Relaxed structures from a DFT study of Al(CH3)3 adsorbed on Mo(110)

They can include metastable forms and reference structures, such as a clean host or a free molecule. Learned potentials proposed many of the starting structures, and made any amorphous part.

A slab (AlC3H9Mo64), relaxed in rev-vdW-DF2 with the first 32 atoms held:
77
Lattice="10.9074 0 0 -3.6358 10.2836 0 0 0 25" pbc="T T F"
Mo 0 0 6
Mo 2.727 0 6
Mo 5.454 0 6
Mo 8.181 0 6
Mo -0.909 2.571 6
Mo 1.818 2.571 6
Mo 4.545 2.571 6
Mo 7.272 2.571 6
Mo -1.818 5.142 6
Mo 0.909 5.142 6
Mo 3.636 5.142 6
Mo 6.363 5.142 6
Mo -2.727 7.713 6
Mo 0 7.713 6
Mo 2.727 7.713 6
Mo 5.454 7.713 6
Mo 0.909 1.285 8.226
Mo 3.636 1.285 8.226
Mo 6.363 1.285 8.226
Mo 9.089 1.285 8.226
Mo 0 3.856 8.226
Mo 2.727 3.856 8.226
Mo 5.454 3.856 8.226
Mo 8.181 3.856 8.226
Mo -0.909 6.427 8.226
Mo 1.818 6.427 8.226
Mo 4.545 6.427 8.226
Mo 7.272 6.427 8.226
Mo -1.818 8.998 8.226
Mo 0.909 8.998 8.226
Mo 3.636 8.998 8.226
Mo 6.363 8.998 8.226
Mo 2.716 0.006 10.468
Mo 5.454 -0.001 10.456
Mo 10.891 0.012 10.483
Mo -0.895 2.56 10.475
Mo 1.822 2.575 10.457
Mo 4.548 2.573 10.453
Mo 7.284 2.562 10.459
Mo -1.817 5.142 10.456
Mo 0.904 5.141 10.462
Mo 3.633 5.144 10.47
Mo 6.362 5.139 10.453
Mo 0 7.713 10.455
Mo 2.726 7.717 10.462
Mo 5.451 7.708 10.457
Mo 8.171 7.721 10.469
Mo 4.56 10.274 10.475
Mo 3.671 1.287 12.581
Mo 6.329 1.283 12.578
Mo 0.012 3.884 12.589
Mo 2.735 3.873 12.587
Mo 5.455 3.855 12.593
Mo 8.172 3.889 12.578
Mo -0.899 6.426 12.607
Mo 1.802 6.439 12.608
Mo 4.532 6.413 12.587
Mo 7.282 6.393 12.581
Mo -1.792 8.98 12.567
Mo 0.913 8.989 12.607
Mo 3.613 8.978 12.589
Mo 0.943 1.322 12.694
Mo 9.054 1.31 12.696
Mo 6.34 8.954 12.694
H 8.097 1.995 14.543
H 1.992 1.718 14.607
H 6.311 7.832 14.605
Al 10.423 0.342 14.804
C 1.264 1.204 15.3
C 8.813 1.482 15.256
C 6.553 8.691 15.298
H 1.875 0.44 15.804
H 7.475 8.367 15.805
H 8.143 0.847 15.858
H 9.189 2.32 15.864
H 1.01 2.009 16.01
H 5.707 8.664 16.005

A slab (AlC3H9Mo64), relaxed in rev-vdW-DF2 with the first 32 atoms held:
77
Lattice="10.9074 0 0 -3.6358 10.2836 0 0 0 25" pbc="T T F"
Mo 0 0 6
Mo 2.727 0 6
Mo 5.454 0 6
Mo 8.181 0 6
Mo -0.909 2.571 6
Mo 1.818 2.571 6
Mo 4.545 2.571 6
Mo 7.272 2.571 6
Mo -1.818 5.142 6
Mo 0.909 5.142 6
Mo 3.636 5.142 6
Mo 6.363 5.142 6
Mo -2.727 7.713 6
Mo 0 7.713 6
Mo 2.727 7.713 6
Mo 5.454 7.713 6
Mo 0.909 1.285 8.226
Mo 3.636 1.285 8.226
Mo 6.363 1.285 8.226
Mo 9.089 1.285 8.226
Mo 0 3.856 8.226
Mo 2.727 3.856 8.226
Mo 5.454 3.856 8.226
Mo 8.181 3.856 8.226
Mo -0.909 6.427 8.226
Mo 1.818 6.427 8.226
Mo 4.545 6.427 8.226
Mo 7.272 6.427 8.226
Mo -1.818 8.998 8.226
Mo 0.909 8.998 8.226
Mo 3.636 8.998 8.226
Mo 6.363 8.998 8.226
Mo 5.464 7.713 10.447
Mo 7.26 10.256 10.427
Mo 5.446 0.004 10.465
Mo 8.178 0.003 10.47
Mo 1.805 2.58 10.456
Mo 4.532 2.57 10.472
Mo 7.273 2.571 10.456
Mo 9.998 2.565 10.46
Mo -1.794 5.129 10.477
Mo 0.925 5.134 10.484
Mo 6.367 5.149 10.457
Mo 3.645 5.152 10.454
Mo -2.725 7.711 10.453
Mo -0.005 7.716 10.457
Mo 2.731 7.712 10.475
Mo -0.91 10.281 10.457
Mo 0.887 1.246 12.543
Mo 3.627 1.32 12.645
Mo 6.359 1.289 12.616
Mo 9.081 1.282 12.606
Mo 5.53 3.805 12.596
Mo 8.172 3.847 12.586
Mo 4.555 6.388 12.622
Mo 7.241 6.425 12.603
Mo -0.911 6.461 12.581
Mo 1.786 6.482 12.621
Mo -1.804 9.006 12.614
Mo 0.908 9.021 12.603
Mo 3.632 9.013 12.594
Mo 6.373 8.991 12.585
Mo 2.791 3.902 12.658
Mo 0.002 3.847 12.786
C 3.065 5.651 14.319
H -0.848 4.573 14.669
H 3.057 4.571 14.688
H 4.036 6.061 14.726
Al 1.434 2.535 14.765
H 2.272 6.16 14.917
C -0.037 3.987 15.188
H 0.526 4.735 15.767
H -0.602 3.341 15.883
H 3.031 1.419 16.456
C 2.171 2.099 16.541
H 2.498 3.006 17.075
H 1.405 1.604 17.162

A slab (AlC3H9Mo64), relaxed in rev-vdW-DF2 with the first 32 atoms held:
77
Lattice="10.9074 0 0 -3.6358 10.2836 0 0 0 25" pbc="T T F"
Mo 0 0 6
Mo 2.727 0 6
Mo 5.454 0 6
Mo 8.181 0 6
Mo -0.909 2.571 6
Mo 1.818 2.571 6
Mo 4.545 2.571 6
Mo 7.272 2.571 6
Mo -1.818 5.142 6
Mo 0.909 5.142 6
Mo 3.636 5.142 6
Mo 6.363 5.142 6
Mo -2.727 7.713 6
Mo 0 7.713 6
Mo 2.727 7.713 6
Mo 5.454 7.713 6
Mo 0.909 1.285 8.226
Mo 3.636 1.285 8.226
Mo 6.363 1.285 8.226
Mo 9.089 1.285 8.226
Mo 0 3.856 8.226
Mo 2.727 3.856 8.226
Mo 5.454 3.856 8.226
Mo 8.181 3.856 8.226
Mo -0.909 6.427 8.226
Mo 1.818 6.427 8.226
Mo 4.545 6.427 8.226
Mo 7.272 6.427 8.226
Mo -1.818 8.998 8.226
Mo 0.909 8.998 8.226
Mo 3.636 8.998 8.226
Mo 6.363 8.998 8.226
Mo 9.993 2.548 10.437
Mo 2.737 7.723 10.435
Mo 2.718 0.007 10.478
Mo 5.455 0 10.454
Mo 1.821 2.568 10.475
Mo 4.53 2.569 10.471
Mo 7.261 2.567 10.462
Mo 0.916 5.145 10.452
Mo 3.649 5.145 10.47
Mo 6.359 5.142 10.467
Mo 9.076 5.151 10.453
Mo -2.713 7.717 10.461
Mo -0.002 7.725 10.455
Mo 5.464 7.706 10.477
Mo 4.544 10.279 10.456
Mo 7.263 10.276 10.461
Mo 3.682 1.259 12.626
Mo 6.367 1.306 12.607
Mo 9.122 1.298 12.605
Mo 8.227 3.836 12.598
Mo -0.059 3.858 12.585
Mo 5.503 3.863 12.632
Mo 1.843 6.441 12.589
Mo 4.517 6.438 12.634
Mo 7.272 6.393 12.648
Mo -1.813 8.968 12.601
Mo 0.884 9 12.603
Mo 3.639 8.988 12.587
Mo 6.348 9.027 12.601
Mo 0.92 1.327 12.659
Mo 2.646 3.861 12.7
Mo -0.928 6.414 12.651
C 2.493 2.046 14.372
C 5.73 5.563 14.355
H 5.688 4.506 14.747
Al 0.748 5.288 14.683
H 1.52 1.671 14.793
H 2.583 3.097 14.778
H 6.705 5.965 14.756
H 3.289 1.464 14.902
H 4.94 6.111 14.926
C 0.801 5.115 16.645
H 0.963 4.069 16.949
H -0.149 5.452 17.089
H 1.612 5.726 17.071

A slab (AlC3H9Mo64), relaxed in rev-vdW-DF2 with the first 32 atoms held:
77
Lattice="10.9074 0 0 -3.6358 10.2836 0 0 0 25" pbc="T T F"
Mo 0 0 6
Mo 2.727 0 6
Mo 5.454 0 6
Mo 8.181 0 6
Mo -0.909 2.571 6
Mo 1.818 2.571 6
Mo 4.545 2.571 6
Mo 7.272 2.571 6
Mo -1.818 5.142 6
Mo 0.909 5.142 6
Mo 3.636 5.142 6
Mo 6.363 5.142 6
Mo -2.727 7.713 6
Mo 0 7.713 6
Mo 2.727 7.713 6
Mo 5.454 7.713 6
Mo 0.909 1.285 8.226
Mo 3.636 1.285 8.226
Mo 6.363 1.285 8.226
Mo 9.089 1.285 8.226
Mo 0 3.856 8.226
Mo 2.727 3.856 8.226
Mo 5.454 3.856 8.226
Mo 8.181 3.856 8.226
Mo -0.909 6.427 8.226
Mo 1.818 6.427 8.226
Mo 4.545 6.427 8.226
Mo 7.272 6.427 8.226
Mo -1.818 8.998 8.226
Mo 0.909 8.998 8.226
Mo 3.636 8.998 8.226
Mo 6.363 8.998 8.226
Mo 3.652 5.156 10.428
Mo 7.265 10.263 10.429
Mo 2.73 0 10.461
Mo 8.171 0.005 10.476
Mo 1.798 2.583 10.46
Mo 4.543 2.563 10.463
Mo 7.269 2.571 10.469
Mo 9.988 2.572 10.478
Mo -1.795 5.138 10.476
Mo 0.912 5.145 10.464
Mo 6.372 5.144 10.459
Mo -2.723 7.709 10.456
Mo -0.001 7.715 10.469
Mo 2.724 7.714 10.468
Mo 5.454 7.715 10.453
Mo 1.8 10.282 10.462
Mo 0.883 1.242 12.558
Mo 3.642 1.308 12.646
Mo 6.343 1.327 12.641
Mo 9.113 1.253 12.629
Mo 8.119 3.837 12.621
Mo 2.757 3.888 12.57
Mo 5.394 3.889 12.605
Mo 1.817 6.449 12.598
Mo 4.54 6.419 12.595
Mo 7.263 6.41 12.606
Mo -0.916 6.451 12.585
Mo -1.811 9.002 12.61
Mo 0.91 9.02 12.607
Mo 3.654 8.98 12.598
Mo 6.369 9 12.591
Mo 0.038 3.856 12.789
C 7.881 2.127 14.342
H 7.92 3.183 14.737
H -0.814 4.592 14.666
H 6.92 1.717 14.763
Al 1.565 2.692 14.763
H 8.687 1.577 14.894
C -0.037 3.979 15.205
H 0.506 4.714 15.819
H -0.622 3.313 15.862
H 3.101 1.47 16.438
C 2.263 2.175 16.532
H 1.477 1.697 17.138
H 2.619 3.064 17.078

A slab (AlC3H9Mo64), relaxed in rev-vdW-DF2 with the first 32 atoms held:
77
Lattice="10.9074 0 0 -3.6358 10.2836 0 0 0 25" pbc="T T F"
Mo 0 0 6
Mo 2.727 0 6
Mo 5.454 0 6
Mo 8.181 0 6
Mo -0.909 2.571 6
Mo 1.818 2.571 6
Mo 4.545 2.571 6
Mo 7.272 2.571 6
Mo -1.818 5.142 6
Mo 0.909 5.142 6
Mo 3.636 5.142 6
Mo 6.363 5.142 6
Mo -2.727 7.713 6
Mo 0 7.713 6
Mo 2.727 7.713 6
Mo 5.454 7.713 6
Mo 0.909 1.285 8.226
Mo 3.636 1.285 8.226
Mo 6.363 1.285 8.226
Mo 9.089 1.285 8.226
Mo 0 3.856 8.226
Mo 2.727 3.856 8.226
Mo 5.454 3.856 8.226
Mo 8.181 3.856 8.226
Mo -0.909 6.427 8.226
Mo 1.818 6.427 8.226
Mo 4.545 6.427 8.226
Mo 7.272 6.427 8.226
Mo -1.818 8.998 8.226
Mo 0.909 8.998 8.226
Mo 3.636 8.998 8.226
Mo 6.363 8.998 8.226
Mo 2.727 -0.001 10.456
Mo 8.165 0.011 10.483
Mo 10.897 0.006 10.469
Mo -0.905 2.575 10.457
Mo 1.821 2.573 10.453
Mo 4.557 2.562 10.459
Mo 7.286 2.56 10.475
Mo 0.906 5.144 10.47
Mo 3.635 5.139 10.453
Mo 6.364 5.142 10.456
Mo 9.085 5.141 10.462
Mo -2.727 7.713 10.455
Mo -0.001 7.718 10.462
Mo 2.724 7.708 10.457
Mo 5.444 7.721 10.469
Mo 1.833 10.274 10.475
Mo 0.945 1.287 12.581
Mo 3.602 1.283 12.578
Mo 0.009 3.873 12.587
Mo 2.729 3.855 12.593
Mo 5.445 3.889 12.578
Mo 8.192 3.884 12.589
Mo -0.925 6.439 12.608
Mo 1.805 6.413 12.587
Mo 4.556 6.394 12.581
Mo 7.282 6.426 12.606
Mo -1.814 8.989 12.607
Mo 0.886 8.978 12.589
Mo 6.389 8.98 12.568
Mo 6.328 1.31 12.694
Mo 9.124 1.322 12.694
Mo 3.614 8.953 12.693
H 5.369 1.989 14.54
H 10.18 1.707 14.608
H 3.594 7.829 14.61
Al 7.697 0.341 14.802
C 9.445 1.203 15.3
C 6.087 1.481 15.255
C 3.831 8.69 15.3
H 10.049 0.437 15.81
H 4.755 8.373 15.807
H 5.417 0.848 15.86
H 6.462 2.322 15.86
H 9.192 2.012 16.005
H 2.986 8.663 16.01
